Relaxed point defects in TiGeTe6 (C2/m)

Each is one defect in a periodic cell, named by the atoms that it adds and removes. Nearby atoms may have rearranged, and its site needn't be the most stable one. Unless it was free, the lattice is the bulk crystal's, which may come from another functional.

One interstitial Na atom (Ge10NaTe60Ti10, charge +1), loosely relaxed in r2SCAN+rVV10:
81
Lattice="-7.1444 9.7897 0.0392 -7.1444 -9.7897 0.0392 -4.4565 0 17.0584" pbc="T T T"
Te -4.862 -3.917 0.326
Te -5.007 0.032 0.325
Te -12.28 -1.953 0.4
Te -12.168 1.918 0.366
Te -5.13 3.901 0.36
Te -6.228 -5.89 1.993
Te -6.223 -1.951 1.988
Te -6.48 5.861 2.029
Te -13.601 0.036 2.09
Te -6.451 1.901 2.053
Na -8.624 -3.921 2.194
Te -10.669 -5.933 3.055
Te -10.674 -1.921 3.054
Te -3.354 0.026 3.085
Te -10.504 1.913 3.123
Te -10.439 5.863 3.174
Te -7.023 -7.776 4.384
Te -7.023 -0.053 4.382
Te -7.077 3.884 4.379
Te -7.078 7.858 4.379
Ti -12.106 -3.927 4.464
Te -6.879 -3.914 4.534
Ti -4.819 -1.951 4.479
Ti -12.079 0.02 4.491
Ti -4.929 1.922 4.455
Ti -11.967 3.898 4.522
Te -10.497 -5.87 5.904
Te -10.499 -1.973 5.9
Te -3.287 0.018 5.898
Te -10.435 1.928 5.939
Te -10.399 5.871 5.992
Ge -12.939 -3.919 6.967
Ge -5.694 -1.956 6.995
Ge -12.917 0.009 6.992
Ge -5.762 1.937 6.958
Ge -12.843 3.91 7.037
Te -14.537 -1.941 7.946
Te -7.37 -0.024 7.932
Te -7.387 3.894 7.905
Te -7.325 -3.914 7.953
Te -14.514 1.982 7.977
Te -11.294 -3.911 9.148
Te -4.129 1.956 9.141
Te -4.107 -1.944 9.21
Te -11.275 0.01 9.173
Te -11.255 3.914 9.252
Ge -12.905 -1.948 10.132
Ge -5.756 0.012 10.144
Ge -5.758 3.918 10.092
Ge -5.731 -3.906 10.172
Ge -12.9 1.959 10.188
Te -8.187 5.879 10.986
Te -8.228 1.956 11.138
Te -8.213 -5.865 11.171
Te -8.217 -1.956 11.169
Te -15.368 0.016 11.19
Ti -13.815 -1.937 12.605
Ti -6.669 0.014 12.634
Ti -6.675 3.911 12.561
Te -11.693 -3.917 12.716
Ti -6.67 -3.907 12.652
Ti -13.811 1.961 12.679
Te -11.669 -7.823 12.762
Te -11.665 -0.008 12.76
Te -11.676 3.905 12.802
Te -11.678 7.844 12.808
Te -8.284 5.883 13.783
Te -8.205 -5.868 13.995
Te -8.206 -1.944 13.991
Te -15.343 0.005 14.015
Te -8.198 1.972 13.968
Te -12.404 -5.847 15.056
Te -12.397 -1.954 15.061
Te -5.228 0.029 15.076
Te -12.367 1.956 15.115
Te -12.386 5.883 15.127
Te -14.004 -3.91 16.516
Te -6.595 -1.932 16.744
Te -6.599 1.992 16.726
Te -13.74 -0.017 16.77
Te -13.733 3.898 16.786

One interstitial Na atom (Ge10NaTe60Ti10, charge -1), loosely relaxed in r2SCAN+rVV10:
81
Lattice="-7.1444 9.7897 0.0392 -7.1444 -9.7897 0.0392 -4.4565 0 17.0584" pbc="T T T"
Te -4.608 0.109 0.315
Te -5.053 -3.881 0.392
Te -12.307 -1.972 0.407
Te -12.132 1.914 0.426
Te -5.13 3.933 0.377
Te -6.387 1.833 1.939
Te -6.321 -5.912 2.046
Te -6.413 -1.887 2.023
Te -13.647 0.031 2.089
Te -6.55 5.853 2.058
Na -8.657 -3.893 2.298
Te -10.738 -1.937 3.048
Te -10.704 -5.942 3.075
Te -3.402 -0.041 3.092
Te -10.54 1.894 3.13
Te -10.573 5.862 3.128
Te -7.13 3.853 4.343
Te -7.068 -7.832 4.407
Te -7.095 -0.079 4.431
Ti -4.987 1.883 4.433
Te -7.138 7.837 4.4
Ti -12.167 -3.94 4.473
Ti -4.948 -1.995 4.477
Ti -12.124 0.003 4.498
Ti -12.014 3.876 4.548
Te -6.963 -4.066 4.677
Te -10.579 -5.895 5.926
Te -10.543 -1.994 5.904
Te -3.401 -0.001 5.954
Te -10.472 1.903 5.967
Te -10.453 5.862 5.968
Ge -5.816 1.925 6.944
Ge -13.003 -3.914 6.966
Ge -5.723 -1.964 7.019
Ge -12.956 0.003 7.006
Ge -12.844 3.911 7.075
Te -14.602 -1.941 7.935
Te -7.437 3.895 7.916
Te -7.337 -3.938 7.999
Te -7.397 -0.039 7.962
Te -14.54 1.972 8
Te -11.335 -3.889 9.137
Te -4.178 1.967 9.128
Te -4.128 -1.946 9.238
Te -11.319 0.017 9.186
Te -11.249 3.918 9.321
Ge -12.953 -1.949 10.134
Ge -5.793 3.925 10.094
Ge -5.738 -3.91 10.215
Ge -5.78 0.02 10.176
Ge -12.926 1.969 10.208
Te -8.176 1.97 11.126
Te -8.202 5.891 11.071
Te -8.233 -5.847 11.212
Te -8.198 -1.932 11.186
Te -15.387 0.039 11.216
Te -11.668 -3.775 12.609
Ti -13.809 -1.913 12.61
Ti -6.599 3.948 12.598
Te -11.636 -7.808 12.717
Ti -6.666 -3.894 12.683
Te -11.656 0.051 12.745
Ti -6.668 0.054 12.674
Ti -13.814 1.971 12.711
Te -11.673 3.937 12.823
Te -11.675 7.889 12.883
Te -8.179 5.896 13.896
Te -8.191 -5.856 14.039
Te -8.198 -1.921 14.015
Te -8.173 2.052 14.003
Te -15.316 0.014 14.075
Te -12.216 -5.947 15.039
Te -12.294 -1.977 15.001
Te -12.359 1.935 15.146
Te -12.36 5.859 15.135
Te -5.301 0.057 15.169
Te -13.75 -3.946 16.525
Te -6.89 2.038 16.728
Te -6.647 -1.944 16.756
Te -13.757 -0.032 16.76
Te -13.743 3.897 16.805

One interstitial Na atom (Ge10NaTe60Ti10, atomic moments summing to 0.6 μB), loosely relaxed in r2SCAN+rVV10:
81
Lattice="-7.1444 9.7897 0.0392 -7.1444 -9.7897 0.0392 -4.4565 0 17.0584" pbc="T T T"
Te -4.764 0.079 0.333
Te -4.959 -3.915 0.367
Te -12.301 -1.956 0.409
Te -12.166 1.916 0.403
Te -5.141 3.924 0.377
Te -6.283 -5.904 2.04
Te -6.3 -1.931 2.002
Te -6.413 1.871 2.008
Te -6.518 5.862 2.046
Te -13.632 0.029 2.094
Na -8.655 -3.897 2.273
Te -10.693 -5.933 3.074
Te -10.716 -1.919 3.058
Te -3.38 -0.003 3.1
Te -10.535 1.898 3.134
Te -10.507 5.852 3.169
Te -7.058 -7.803 4.406
Te -7.057 -0.063 4.4
Te -7.107 3.867 4.361
Te -7.12 7.845 4.397
Ti -12.148 -3.929 4.476
Ti -4.884 -1.974 4.485
Ti -12.118 0.014 4.504
Ti -4.958 1.905 4.457
Te -6.921 -3.985 4.613
Ti -11.998 3.882 4.551
Te -10.548 -5.876 5.925
Te -10.533 -1.979 5.909
Te -3.357 0.007 5.944
Te -10.463 1.912 5.964
Te -10.436 5.866 5.996
Ge -12.987 -3.917 6.973
Ge -5.717 -1.959 7.016
Ge -12.95 0.004 7.009
Ge -5.798 1.934 6.961
Ge -12.86 3.906 7.066
Te -14.586 -1.942 7.948
Te -7.43 3.893 7.913
Te -7.347 -3.925 7.978
Te -7.39 -0.029 7.956
Te -14.542 1.974 7.998
Te -11.329 -3.904 9.155
Te -4.132 -1.945 9.236
Te -11.309 0.008 9.188
Te -4.172 1.959 9.152
Te -11.26 3.914 9.29
Ge -12.941 -1.953 10.139
Ge -5.797 3.921 10.099
Ge -5.747 -3.913 10.196
Ge -5.786 0.013 10.175
Ge -12.92 1.964 10.202
Te -8.215 5.887 11.039
Te -8.218 1.962 11.144
Te -8.234 -5.859 11.2
Te -8.223 -1.948 11.188
Te -15.387 0.03 11.212
Ti -13.821 -1.926 12.615
Ti -6.66 3.932 12.588
Te -11.694 -3.855 12.669
Ti -6.676 -3.905 12.673
Ti -6.689 0.03 12.67
Ti -13.816 1.967 12.699
Te -11.674 -7.817 12.759
Te -11.669 0.021 12.757
Te -11.679 3.925 12.818
Te -11.69 7.866 12.852
Te -8.252 5.898 13.847
Te -8.205 -5.868 14.025
Te -8.218 -1.947 14.012
Te -8.198 2.015 13.999
Te -15.335 0.014 14.052
Te -12.355 -1.959 15.044
Te -12.332 -5.885 15.053
Te -5.286 0.037 15.142
Te -12.359 1.948 15.133
Te -12.387 5.874 15.14
Te -13.886 -3.915 16.537
Te -6.787 2.007 16.731
Te -6.642 -1.948 16.763
Te -13.733 -0.019 16.774
Te -13.741 3.891 16.8
